Relaxed structures from a DFT study of an O vacancy holding one H in amorphous In-Ga-Zn oxide (In:Ga:Zn = 1:3:2)

They can include metastable forms and reference structures, such as a clean host or a free molecule. Learned potentials proposed many of the starting structures, and made any amorphous part.

A periodic cell (Ga36HIn12O95Zn24, charge +1), relaxed in r2SCAN:
168
Lattice="12.9295 0 0 0 12.9295 0 0 0 12.9295" pbc="T T T"
Ga 4.073 6.559 0.057
Ga 1.01 7.719 0.098
O 1.765 11.474 0.123
O 6.93 1.918 0.457
O 2.088 2.037 0.539
Ga 3.888 1.992 0.633
O 5.462 7.604 0.682
O 4.64 10.486 0.763
O 4.265 0.197 0.939
In 8.73 3.262 0.925
O 6.069 5.07 0.956
O 0.28 6.263 0.951
Ga 7.197 6.574 1.103
O 3.255 5.614 1.421
In 11.199 5.995 1.446
Ga 11.041 9.64 1.437
O 1.497 8.753 1.595
O 0.16 0.734 1.696
Ga 1.332 10.603 1.7
O 7.219 12.178 1.706
O 10.262 12.624 1.69
H 10.512 3.146 1.792
O 8.641 5.229 1.829
O 12.403 10.795 2.017
Ga 6.805 1.071 2.073
O 4.376 2.967 2.137
Zn 1.451 5.25 2.147
Ga 1.314 2.063 2.209
Ga 4.727 4.765 2.154
O 10.744 7.902 2.166
O 9.347 9.96 2.175
Ga 8.856 11.661 2.409
In 4.931 11.694 2.502
O 0.541 3.634 2.625
O 7.408 7.68 2.592
Ga 11.893 12.645 2.591
O 8.259 2.013 2.707
O 2.619 11.438 2.787
Zn 11.656 3.167 3.096
Ga 9.059 8.35 3.135
Ga 2.181 8.057 3.22
O 5.599 0.691 3.448
O 10.958 5.036 3.397
O 3.933 8.462 3.448
Zn 5.616 7.621 3.472
Ga 9.058 5.191 3.584
O 5.332 5.624 3.626
O 2.268 1.402 3.702
O 11.05 1.389 3.777
Zn 4.075 2.047 3.838
O 1.621 6.399 3.785
Ga 9.246 1.189 4.033
Ga 1.821 12.552 4.021
O 9.054 12.253 4.143
O 12.885 12.504 4.228
O 5.398 10.787 4.272
O 9.355 6.826 4.383
O 1.577 9.383 4.36
Zn 11.348 6.385 4.799
O 8.88 9.338 4.773
O 8.092 4.441 4.975
In 3.574 9.966 4.97
Zn 6.926 9.978 5.125
In 5.963 4.57 5.229
Zn 6.22 1.119 5.326
O 6.315 8.081 5.304
Ga 12.082 0.841 5.423
O 5.014 2.75 5.359
O 8.139 1.566 5.476
Ga 1.537 5.832 5.541
O 2.731 11.949 5.51
O 12.42 2.701 5.566
Zn 7.956 7.289 5.643
O 12.693 5.371 5.799
O 11.646 8.051 5.784
Zn 0.426 9.013 5.767
Ga 9.412 11.744 5.936
O 2.434 4.338 6.082
Ga 10.051 8.89 6.174
O 10.542 0.254 6.275
Ga 8.384 3.16 6.325
O 7.678 11.263 6.378
O 0.568 0.6 6.736
In 1.346 2.605 6.687
Ga 11.694 3.959 6.761
O 5.181 5.624 6.791
O 1.327 7.303 6.754
Zn 5.137 7.625 6.843
O 3.832 8.998 6.766
O 10.472 10.519 6.83
Ga 1.516 11.952 6.913
O 0.51 10.451 7.061
O 5.877 0.565 7.161
O 9.966 3.054 7.249
Zn 3.973 3.969 7.227
O 9.011 7.751 7.18
O 10.736 5.493 7.287
O 7.042 3.57 7.476
In 12.357 6.775 7.615
Zn 3.988 0.498 7.685
O 3.056 2.225 7.825
Ga 6.993 12.131 7.817
Zn 9.996 1.193 7.864
Zn 2.484 8.339 7.95
O 0.034 3.521 8.111
O 2.717 12.102 8.29
Zn 6.343 5.347 8.437
O 6.277 7.622 8.429
Zn 9.579 4.744 8.548
In 11.882 10.461 8.454
O 8.535 12.844 8.524
Zn 6.187 2.203 8.601
Ga 8.132 7.638 8.776
O 12.048 8.432 8.814
O 5.94 11.157 8.978
O 4.829 4.159 9.07
O 8.11 5.82 9.289
O 3.298 7 9.329
O 4.74 0.99 9.549
O 10.755 0.863 9.584
Zn 6.127 9.257 9.581
O 2.261 9.439 9.586
O 12.738 5.997 9.661
Ga 0.436 4.28 9.755
Ga 2.074 11.269 9.817
O 8.056 9.059 9.891
O 0.247 11.552 9.853
Ga 3.685 5.344 9.964
O 10.534 10.838 9.987
Ga 9.54 12.369 10.018
In 3.143 2.242 10.12
O 2.255 4.155 10.093
In 12.685 0.832 10.241
Ga 5.053 12.195 10.175
O 7.145 1.956 10.253
O 10.03 4.006 10.251
Ga 12.012 7.566 10.468
Ga 3.268 8.336 10.63
O 1.733 0.878 10.776
Zn 8.756 2.634 10.819
O 10.216 7.374 10.756
O 12.703 3.014 10.951
O 3.514 11.589 10.968
O 4.923 9.019 11.08
In 9.065 5.713 11.35
O 4.601 5.54 11.542
Zn 11.901 10.916 11.489
Ga 6.209 1.455 11.73
Ga 11.164 3.542 11.699
O 12.925 8.479 11.747
In 9.039 8.931 11.72
O 5.937 12.575 11.731
O 8.93 12.606 11.715
O 4.638 2.536 11.928
O 7.863 4.094 12.024
Zn 5.952 4.282 12.091
O 12.141 12.812 12.064
O 2.692 7.551 12.22
O 9.999 2.254 12.378
O 8.212 7.124 12.613
O 7.361 9.876 12.618
O 10.683 9.894 12.616
Zn 7.471 11.758 12.605
O 10.713 5.034 12.656
Zn 1.011 0.407 12.803
Zn 10.412 0.37 12.796
Ga 5.673 9.227 12.784
Ga 3.586 11.721 12.808

A periodic cell (Ga36HIn12O95Zn24, charge +1), relaxed in HSE06:
168
Lattice="12.9295 0 0 0 12.9295 0 0 0 12.9295" pbc="T T T"
Ga 4.1 6.548 0.072
Ga 1.042 7.705 0.099
O 1.777 11.475 0.125
O 6.913 1.914 0.459
O 2.094 2.026 0.545
Ga 3.888 1.986 0.629
O 5.465 7.626 0.681
O 4.651 10.499 0.758
O 4.269 0.194 0.931
In 8.705 3.261 0.936
O 5.998 5.119 0.923
O 0.302 6.258 0.954
Ga 7.182 6.573 1.107
O 3.253 5.625 1.436
In 11.24 6.019 1.435
Ga 11.042 9.64 1.421
O 1.508 8.743 1.599
O 0.155 0.737 1.689
Ga 1.343 10.589 1.688
O 7.247 12.167 1.695
O 10.282 12.619 1.698
H 10.476 3.157 1.779
O 8.535 5.185 1.855
O 12.415 10.782 2.001
Ga 6.814 1.042 2.061
O 4.369 2.97 2.125
O 10.739 7.904 2.139
Ga 1.317 2.05 2.208
Ga 4.715 4.763 2.161
Zn 1.455 5.239 2.16
O 9.368 9.966 2.187
Ga 8.873 11.664 2.413
In 4.908 11.69 2.5
O 0.541 3.617 2.619
O 7.413 7.684 2.588
Ga 11.914 12.624 2.576
O 8.265 1.98 2.691
O 2.612 11.434 2.78
Zn 11.646 3.174 3.059
Ga 9.061 8.352 3.125
Ga 2.183 8.047 3.226
O 5.607 0.669 3.432
O 10.944 5.057 3.355
Zn 5.619 7.609 3.484
O 3.93 8.444 3.462
Ga 9.047 5.196 3.571
O 5.353 5.604 3.623
O 2.281 1.378 3.68
O 11.053 1.419 3.79
Zn 4.09 2.025 3.812
O 1.621 6.394 3.8
Ga 9.257 1.191 4.027
Ga 1.82 12.541 4.02
O 9.068 12.258 4.144
O 12.882 12.511 4.213
O 5.378 10.779 4.256
O 9.357 6.825 4.369
O 1.582 9.367 4.366
Zn 11.337 6.387 4.793
O 8.882 9.327 4.771
O 8.094 4.45 4.979
In 3.573 9.946 4.971
Zn 6.921 9.998 5.122
In 5.97 4.553 5.222
Zn 6.235 1.124 5.323
O 5.031 2.742 5.325
O 6.323 8.098 5.301
Ga 12.088 0.854 5.413
O 8.152 1.583 5.463
O 2.719 11.917 5.498
O 12.429 2.701 5.606
Ga 1.511 5.829 5.551
Zn 7.972 7.318 5.63
O 12.668 5.373 5.795
O 11.641 8.052 5.788
Zn 0.425 9.013 5.773
Ga 9.428 11.752 5.934
O 2.406 4.343 6.106
Ga 10.055 8.899 6.174
O 10.556 0.256 6.272
Ga 8.387 3.169 6.321
O 7.692 11.277 6.374
O 0.593 0.598 6.703
In 1.338 2.606 6.721
Ga 11.699 3.965 6.782
O 5.198 5.618 6.767
O 1.304 7.291 6.769
Zn 5.156 7.626 6.833
O 3.819 8.971 6.753
O 10.482 10.523 6.822
Ga 1.518 11.946 6.907
O 0.504 10.455 7.065
O 5.881 0.56 7.162
Zn 3.953 4.006 7.241
O 9.012 7.764 7.178
O 9.96 3.069 7.253
O 10.754 5.493 7.326
O 7.042 3.56 7.473
In 12.346 6.785 7.628
Zn 3.986 0.507 7.692
O 3.054 2.234 7.832
Ga 7.004 12.135 7.816
Zn 10.009 1.202 7.854
Zn 2.491 8.317 7.96
O 0.035 3.524 8.13
O 2.716 12.1 8.283
Zn 6.34 5.345 8.431
O 6.284 7.63 8.424
In 11.889 10.454 8.455
O 8.535 12.862 8.525
Zn 6.206 2.185 8.598
Zn 9.582 4.742 8.57
Ga 8.133 7.631 8.77
O 12.035 8.431 8.829
O 5.954 11.168 8.981
O 4.813 4.191 9.064
O 8.109 5.824 9.293
O 3.286 6.998 9.347
O 10.773 0.867 9.57
O 4.732 0.992 9.551
Zn 6.148 9.263 9.588
O 2.273 9.436 9.594
O 12.744 5.999 9.664
Ga 0.431 4.283 9.774
Ga 2.074 11.259 9.807
O 0.254 11.556 9.845
O 8.073 9.036 9.899
Ga 3.667 5.345 9.98
O 10.541 10.863 9.96
Ga 9.55 12.389 10.008
In 3.135 2.238 10.112
O 2.25 4.144 10.102
Ga 5.05 12.197 10.171
In 12.681 0.835 10.251
O 7.134 1.969 10.268
O 10.013 4.019 10.282
Ga 12.011 7.555 10.479
Ga 3.279 8.336 10.64
O 1.715 0.906 10.767
O 10.222 7.357 10.788
Zn 8.736 2.652 10.856
O 12.68 3.029 10.964
O 3.507 11.607 10.961
O 4.926 9.033 11.077
In 9.056 5.713 11.367
O 4.591 5.543 11.54
Zn 11.872 10.937 11.476
Ga 6.197 1.449 11.732
Ga 11.149 3.553 11.722
In 9.033 8.906 11.729
O 5.941 12.573 11.719
O 8.946 12.606 11.705
O 0.003 8.438 11.762
O 4.631 2.527 11.925
O 7.849 4.107 12.046
Zn 5.932 4.271 12.089
O 12.136 12.821 12.06
O 2.721 7.553 12.232
O 9.988 2.266 12.398
O 8.21 7.116 12.625
O 7.365 9.875 12.597
O 10.677 9.88 12.603
Zn 7.481 11.755 12.59
O 10.697 5.038 12.689
Zn 1.013 0.404 12.801
Zn 10.409 0.383 12.803
Ga 5.677 9.237 12.779
Ga 3.592 11.722 12.8

A periodic cell (Ga36HIn12O95Zn24, charge +1), relaxed in r2SCAN:
168
Lattice="12.9295 0 0 0 12.9295 0 0 0 12.9295" pbc="T T T"
Ga 4.032 6.702 0.072
O 1.788 11.548 0.122
Ga 0.994 7.711 0.156
O 2.116 2.078 0.536
O 6.879 1.978 0.557
Ga 3.911 2.025 0.652
O 5.489 7.666 0.651
O 4.655 10.502 0.747
In 8.276 3.695 0.928
O 4.3 0.233 0.981
O 6.316 5.077 0.97
O 0.347 6.235 1.014
Ga 7.284 6.803 0.989
O 3.337 5.633 1.396
In 11.208 6.101 1.37
Ga 11.055 9.688 1.391
O 8.967 5.749 1.502
O 1.501 8.769 1.635
O 0.169 0.774 1.654
Ga 1.352 10.62 1.662
O 7.232 12.152 1.651
O 10.286 12.627 1.671
O 12.432 10.846 1.952
Ga 6.774 0.981 2.081
O 4.452 3.004 2.136
Ga 4.844 4.799 2.067
O 9.358 9.967 2.136
Ga 1.345 2.053 2.207
Zn 1.536 5.251 2.182
O 10.877 7.997 2.199
Ga 8.873 11.666 2.366
O 7.415 7.85 2.527
In 4.941 11.611 2.535
Ga 11.922 12.673 2.548
O 0.702 3.631 2.763
O 2.656 11.393 2.788
O 8.348 1.677 2.864
H 8.288 2.65 3.042
Ga 9.127 8.342 3.125
O 11.005 4.899 3.215
Ga 9.049 5.003 3.286
Ga 2.183 8.071 3.261
O 5.595 0.626 3.471
Zn 5.667 7.653 3.466
O 3.948 8.451 3.466
O 5.328 5.669 3.568
O 2.305 1.35 3.681
Zn 11.992 3.288 3.707
O 11.11 1.408 3.765
Zn 4.096 2.026 3.807
O 1.648 6.4 3.817
Ga 1.864 12.508 4.018
O 8.972 12.167 4.134
O 9.384 6.706 4.19
O 12.922 12.468 4.192
O 5.455 10.689 4.296
Ga 9.401 1.027 4.375
O 1.593 9.37 4.434
Zn 11.302 6.32 4.675
O 9.024 9.392 4.764
In 3.602 9.932 5.01
In 5.83 4.587 5.176
Zn 6.96 9.769 5.153
Zn 6.233 1.103 5.334
O 5.026 2.714 5.338
O 7.955 4.741 5.274
O 6.459 7.883 5.314
Ga 12.112 0.749 5.408
O 8.105 1.698 5.52
Ga 1.476 5.796 5.549
O 2.744 11.92 5.53
O 12.411 2.652 5.594
Zn 8.008 6.763 5.606
O 12.614 5.282 5.705
O 11.638 7.948 5.784
Zn 0.379 8.987 5.787
Ga 9.399 11.415 5.794
O 10.419 0.175 6.062
O 2.381 4.317 6.132
Ga 10.03 8.743 6.202
Ga 8.303 3.29 6.401
O 7.676 11.09 6.403
O 0.54 0.561 6.739
In 1.35 2.565 6.737
Ga 11.671 3.934 6.825
O 5.136 5.54 6.838
O 1.284 7.249 6.772
Zn 5.187 7.557 6.818
O 3.857 8.919 6.777
O 10.476 10.391 6.875
Ga 1.511 11.911 6.919
O 5.882 0.47 7.138
O 8.944 7.597 7.096
O 0.463 10.447 7.07
O 9.965 3.021 7.19
Zn 3.931 3.987 7.314
O 10.753 5.453 7.393
In 12.322 6.774 7.632
Zn 4.002 0.479 7.694
Zn 9.896 1.124 7.713
O 7.091 3.477 7.737
O 3.074 2.215 7.839
Ga 6.995 12.021 7.79
Zn 2.461 8.328 7.951
O 0.015 3.448 8.148
O 2.68 12.136 8.303
Zn 6.31 5.248 8.505
O 6.211 7.548 8.467
In 11.861 10.447 8.517
O 8.454 12.884 8.52
Zn 6.345 1.963 8.64
Zn 9.536 4.668 8.585
Ga 8.079 7.598 8.705
O 12.124 8.437 8.848
O 5.913 11.139 8.99
O 4.726 4.201 9.185
O 8.1 5.805 9.272
O 10.784 0.834 9.399
O 3.185 7.053 9.377
O 4.772 0.984 9.544
Zn 6.099 9.224 9.548
O 2.231 9.515 9.569
O 12.722 5.978 9.66
O 8.052 9.116 9.693
Ga 0.388 4.263 9.791
Ga 2.038 11.342 9.854
O 0.198 11.596 9.898
Ga 3.578 5.407 10.007
O 10.441 10.879 10.008
Ga 9.525 12.471 9.996
In 3.193 2.291 10.115
O 2.197 4.162 10.137
In 12.665 0.923 10.188
Ga 5.069 12.195 10.197
O 10.001 3.952 10.285
O 7.191 1.878 10.363
Ga 12.012 7.532 10.492
O 10.188 7.456 10.603
Ga 3.219 8.427 10.635
O 1.725 0.929 10.731
Zn 8.741 2.656 10.952
O 12.635 3.015 10.991
O 3.506 11.639 10.982
O 4.9 9.058 11.057
In 9.083 5.81 11.291
In 9.064 9.059 11.514
Zn 11.792 11.112 11.517
O 4.507 5.638 11.581
O 8.969 12.813 11.706
Ga 6.188 1.477 11.803
Ga 11.134 3.637 11.77
O 12.851 8.397 11.833
O 5.913 12.594 11.777
O 4.644 2.583 11.938
O 7.767 4.211 11.872
O 12.073 0.068 12.044
Zn 5.882 4.427 11.973
O 8.047 7.287 12.325
O 2.671 7.686 12.254
O 10.909 5.308 12.432
O 7.376 9.975 12.455
Zn 7.546 11.841 12.549
O 10.665 9.964 12.574
Zn 1.006 0.475 12.748
O 9.931 2.544 12.705
Ga 5.713 9.292 12.722
Ga 3.619 11.781 12.822
Zn 10.384 0.619 12.883

A periodic cell (Ga36HIn12O95Zn24, charge +1), relaxed in HSE06:
168
Lattice="12.9295 0 0 0 12.9295 0 0 0 12.9295" pbc="T T T"
Ga 4.028 6.699 0.082
O 1.797 11.536 0.125
Ga 1 7.702 0.162
O 2.118 2.058 0.539
Ga 3.909 2.014 0.648
O 6.873 1.971 0.561
O 5.483 7.667 0.641
O 4.666 10.51 0.748
In 8.272 3.705 0.94
O 4.301 0.224 0.972
O 6.302 5.084 0.977
O 0.339 6.236 1.019
Ga 7.277 6.8 0.981
O 3.337 5.637 1.407
In 11.204 6.103 1.359
Ga 11.046 9.682 1.378
O 8.967 5.777 1.482
O 1.51 8.758 1.638
O 0.169 0.767 1.657
Ga 1.357 10.603 1.657
O 7.265 12.143 1.656
O 10.3 12.624 1.69
O 12.436 10.825 1.94
Ga 6.785 0.96 2.073
O 4.441 3.005 2.119
Ga 4.837 4.796 2.073
O 9.366 9.968 2.138
Ga 1.348 2.038 2.205
Zn 1.527 5.249 2.187
O 10.866 7.993 2.178
Ga 8.893 11.664 2.392
O 7.406 7.848 2.513
In 4.921 11.606 2.538
Ga 11.939 12.647 2.54
O 0.714 3.614 2.761
O 2.648 11.389 2.78
O 8.343 1.646 2.876
H 8.317 2.621 3.001
Ga 9.116 8.331 3.106
O 11.003 4.904 3.188
Ga 9.054 5.005 3.244
Ga 2.185 8.064 3.268
O 5.602 0.605 3.454
Zn 5.664 7.636 3.476
O 3.944 8.443 3.474
O 5.329 5.648 3.575
O 2.316 1.327 3.662
Zn 12.003 3.306 3.712
O 11.111 1.43 3.787
Zn 4.108 2.008 3.779
O 1.653 6.396 3.825
Ga 1.861 12.498 4.016
O 9.377 6.687 4.169
O 9.026 12.162 4.157
O 12.918 12.47 4.185
O 5.44 10.681 4.285
Ga 9.411 1.033 4.373
O 1.596 9.357 4.438
Zn 11.289 6.332 4.664
O 8.996 9.354 4.74
In 3.602 9.915 5.011
Zn 6.977 9.785 5.135
In 5.825 4.574 5.179
Zn 6.243 1.108 5.334
O 5.043 2.705 5.298
O 7.936 4.732 5.266
O 6.46 7.892 5.308
Ga 12.119 0.766 5.398
O 8.122 1.699 5.523
O 2.732 11.892 5.518
O 12.418 2.663 5.608
Ga 1.45 5.796 5.552
Zn 8.012 6.77 5.587
O 12.593 5.28 5.673
O 11.624 7.958 5.784
Zn 0.365 9.001 5.782
Ga 9.414 11.478 5.852
O 10.442 0.199 6.093
O 2.356 4.328 6.152
Ga 10.012 8.757 6.177
Ga 8.297 3.297 6.395
O 7.686 11.116 6.402
O 0.569 0.573 6.703
In 1.344 2.575 6.756
Ga 11.681 3.955 6.823
O 5.139 5.537 6.824
O 1.258 7.242 6.78
Zn 5.203 7.562 6.81
O 3.844 8.897 6.765
O 10.477 10.39 6.862
Ga 1.513 11.914 6.912
O 5.884 0.476 7.145
O 8.943 7.605 7.085
O 0.447 10.465 7.063
O 9.959 3.058 7.186
Zn 3.901 4.031 7.34
O 10.782 5.468 7.417
In 12.312 6.802 7.646
Zn 3.999 0.495 7.704
Zn 9.914 1.166 7.731
O 7.087 3.478 7.728
O 3.067 2.23 7.849
Ga 6.999 12.036 7.795
Zn 2.47 8.301 7.956
O 0.019 3.472 8.145
O 2.681 12.134 8.294
Zn 6.313 5.253 8.497
O 6.219 7.561 8.461
In 11.866 10.447 8.511
O 8.468 12.893 8.513
Zn 9.551 4.679 8.594
Zn 6.346 1.973 8.651
Ga 8.081 7.599 8.694
O 12.111 8.446 8.866
O 5.929 11.155 9
O 4.721 4.23 9.185
O 8.107 5.814 9.268
O 10.792 0.856 9.415
O 3.181 7.045 9.397
O 4.76 0.99 9.552
Zn 6.118 9.231 9.561
O 2.241 9.509 9.571
O 12.734 5.99 9.666
O 8.069 9.1 9.702
Ga 0.389 4.273 9.793
Ga 2.043 11.331 9.84
O 0.209 11.6 9.885
Ga 3.572 5.404 10.032
O 10.461 10.909 9.976
Ga 9.534 12.486 9.991
In 3.177 2.284 10.115
O 2.197 4.155 10.14
In 12.66 0.917 10.21
Ga 5.066 12.202 10.198
O 9.983 3.961 10.299
O 7.184 1.886 10.375
Ga 12.012 7.531 10.505
O 10.195 7.443 10.639
Ga 3.221 8.424 10.641
O 1.711 0.948 10.729
Zn 8.73 2.663 10.985
O 12.62 3.024 10.979
O 3.502 11.651 10.977
O 4.896 9.064 11.057
In 9.079 5.803 11.297
In 9.047 9.025 11.531
Zn 11.776 11.107 11.503
O 4.496 5.627 11.6
O 8.979 12.797 11.702
Ga 6.184 1.472 11.809
Ga 11.126 3.637 11.77
O 12.856 8.383 11.845
O 5.92 12.594 11.77
O 4.641 2.572 11.939
O 7.764 4.218 11.897
O 12.071 0.056 12.047
Zn 5.872 4.415 11.999
O 8.025 7.271 12.31
O 2.673 7.683 12.258
O 10.9 5.297 12.441
O 7.37 9.964 12.444
O 10.65 9.947 12.561
Zn 7.549 11.829 12.55
O 9.932 2.541 12.704
Ga 5.709 9.29 12.721
Zn 1.007 0.459 12.756
Ga 3.621 11.773 12.818
Zn 10.38 0.615 12.892

A periodic cell (Ga36HIn12O95Zn24, charge +1), relaxed in r2SCAN:
168
Lattice="12.9295 0 0 0 12.9295 0 0 0 12.9295" pbc="T T T"
Ga 0.92 7.741 0.114
O 1.753 11.488 0.11
O 6.754 1.938 0.498
O 2.046 2.058 0.523
Ga 3.847 2.003 0.616
O 5.399 7.56 0.578
O 4.62 10.479 0.754
O 4.226 0.206 0.945
In 8.347 3.405 0.872
O 6.157 4.984 0.994
O 0.176 6.303 0.984
Ga 7.129 6.633 1.015
O 3.176 5.58 1.249
Ga 10.994 9.66 1.415
In 11.06 5.995 1.49
O 1.475 8.762 1.595
O 0.202 0.71 1.717
O 8.782 5.3 1.709
Ga 1.323 10.61 1.683
O 7.209 12.199 1.7
O 10.274 12.657 1.748
O 12.388 10.795 1.999
Ga 6.815 1.071 2.104
O 4.311 3.001 2.107
Ga 4.641 4.809 2.058
Zn 1.409 5.293 2.098
O 9.282 9.999 2.121
Ga 1.304 2.084 2.212
O 10.702 7.943 2.156
Ga 8.845 11.7 2.434
O 7.345 7.702 2.514
In 4.919 11.695 2.501
O 8.321 2.056 2.586
Ga 11.923 12.627 2.581
O 0.566 3.664 2.664
O 2.604 11.443 2.783
Ga 8.995 8.385 3.111
Ga 2.152 8.068 3.227
O 10.796 4.89 3.4
O 3.905 8.504 3.393
O 5.615 0.731 3.476
Zn 5.572 7.612 3.466
Ga 8.788 5.173 3.583
O 4.982 5.696 3.584
O 2.283 1.427 3.708
O 11.085 1.524 3.801
Zn 4.092 2.116 3.839
Zn 11.958 3.357 3.768
O 1.559 6.409 3.765
Ga 9.288 1.32 3.999
Ga 1.829 12.574 4.012
O 8.962 12.397 4.136
O 12.879 12.514 4.232
O 9.314 6.866 4.268
O 5.408 10.771 4.258
O 1.559 9.384 4.382
In 6.306 4.604 4.72
Zn 11.26 6.373 4.7
O 8.957 9.489 4.697
In 3.574 9.956 4.955
Zn 6.944 9.906 5.105
O 6.443 8.021 5.231
Zn 6.264 1.224 5.338
O 5.124 2.904 5.286
Ga 12.074 0.819 5.443
O 8.143 1.892 5.352
Ga 1.474 5.805 5.513
O 2.721 11.944 5.504
O 12.479 2.701 5.607
O 12.592 5.327 5.748
Zn 7.909 6.916 5.73
Zn 0.358 9.011 5.748
O 11.599 7.995 5.771
Ga 9.413 11.658 5.829
O 8.802 5.019 6.019
O 2.437 4.359 6.08
Ga 9.988 8.854 6.118
O 10.511 0.208 6.236
O 7.685 11.217 6.348
Ga 8.473 3.229 6.523
O 5.631 5.497 6.525
H 9.605 5.341 6.558
O 0.557 0.608 6.748
In 1.433 2.596 6.73
O 1.277 7.276 6.722
Zn 5.231 7.488 6.723
O 3.884 8.845 6.665
O 10.455 10.474 6.805
Zn 4.218 3.949 6.912
Ga 11.748 3.921 6.893
Ga 1.489 11.942 6.896
O 0.457 10.46 7.037
O 5.927 0.524 7.122
O 8.987 7.717 7.133
O 10.122 2.943 7.337
O 10.798 5.427 7.527
Zn 4.027 0.427 7.64
In 12.345 6.805 7.627
O 3.185 2.19 7.73
Ga 7.009 12.047 7.796
Zn 10.018 1.075 7.878
O 7.324 3.38 7.897
Zn 2.512 8.31 7.873
O 0.115 3.478 8.171
O 2.702 12.095 8.263
Zn 6.447 5.203 8.355
O 6.258 7.578 8.382
In 11.832 10.461 8.447
O 8.5 12.817 8.556
Zn 6.325 1.955 8.669
Zn 9.544 4.565 8.681
Ga 8.113 7.608 8.738
O 12.034 8.444 8.829
O 4.787 4.244 8.881
O 5.911 11.11 8.945
O 8.147 5.813 9.29
O 3.227 7.023 9.287
O 4.765 0.926 9.531
Zn 6.078 9.184 9.531
O 2.221 9.466 9.491
O 10.708 0.871 9.65
O 12.768 6.009 9.694
Ga 0.443 4.286 9.827
Ga 3.668 5.354 9.831
O 8.022 9.046 9.835
Ga 2.028 11.289 9.792
O 0.199 11.571 9.849
In 3.162 2.234 10.008
O 10.486 10.845 9.994
O 2.268 4.138 10.084
Ga 9.496 12.377 10.073
Ga 5.033 12.122 10.169
In 12.663 0.863 10.253
O 7.187 1.75 10.379
O 10.007 3.897 10.369
Ga 12 7.569 10.481
Ga 3.184 8.37 10.573
O 1.729 0.896 10.701
O 10.205 7.384 10.749
Zn 8.737 2.561 10.913
O 12.671 3.021 11.016
O 4.856 9.022 11.035
O 3.468 11.574 10.95
In 9.063 5.718 11.336
O 4.542 5.562 11.455
Zn 11.869 10.947 11.489
In 9.016 8.95 11.659
Ga 6.109 1.381 11.77
Ga 11.147 3.534 11.823
O 12.871 8.532 11.755
O 5.856 12.493 11.77
O 8.923 12.648 11.782
O 4.584 2.523 11.882
O 7.743 4.117 11.898
Zn 5.843 4.309 12.03
O 12.111 12.86 12.086
O 2.586 7.605 12.163
O 8.145 7.142 12.526
O 10.749 5.111 12.622
O 7.315 9.867 12.561
O 10.629 9.937 12.599
Zn 7.459 11.742 12.619
O 9.945 2.371 12.679
Ga 5.624 9.225 12.734
Zn 1.004 0.418 12.8
Ga 3.582 11.725 12.792
Zn 10.395 0.441 12.864
Ga 3.957 6.596 12.861
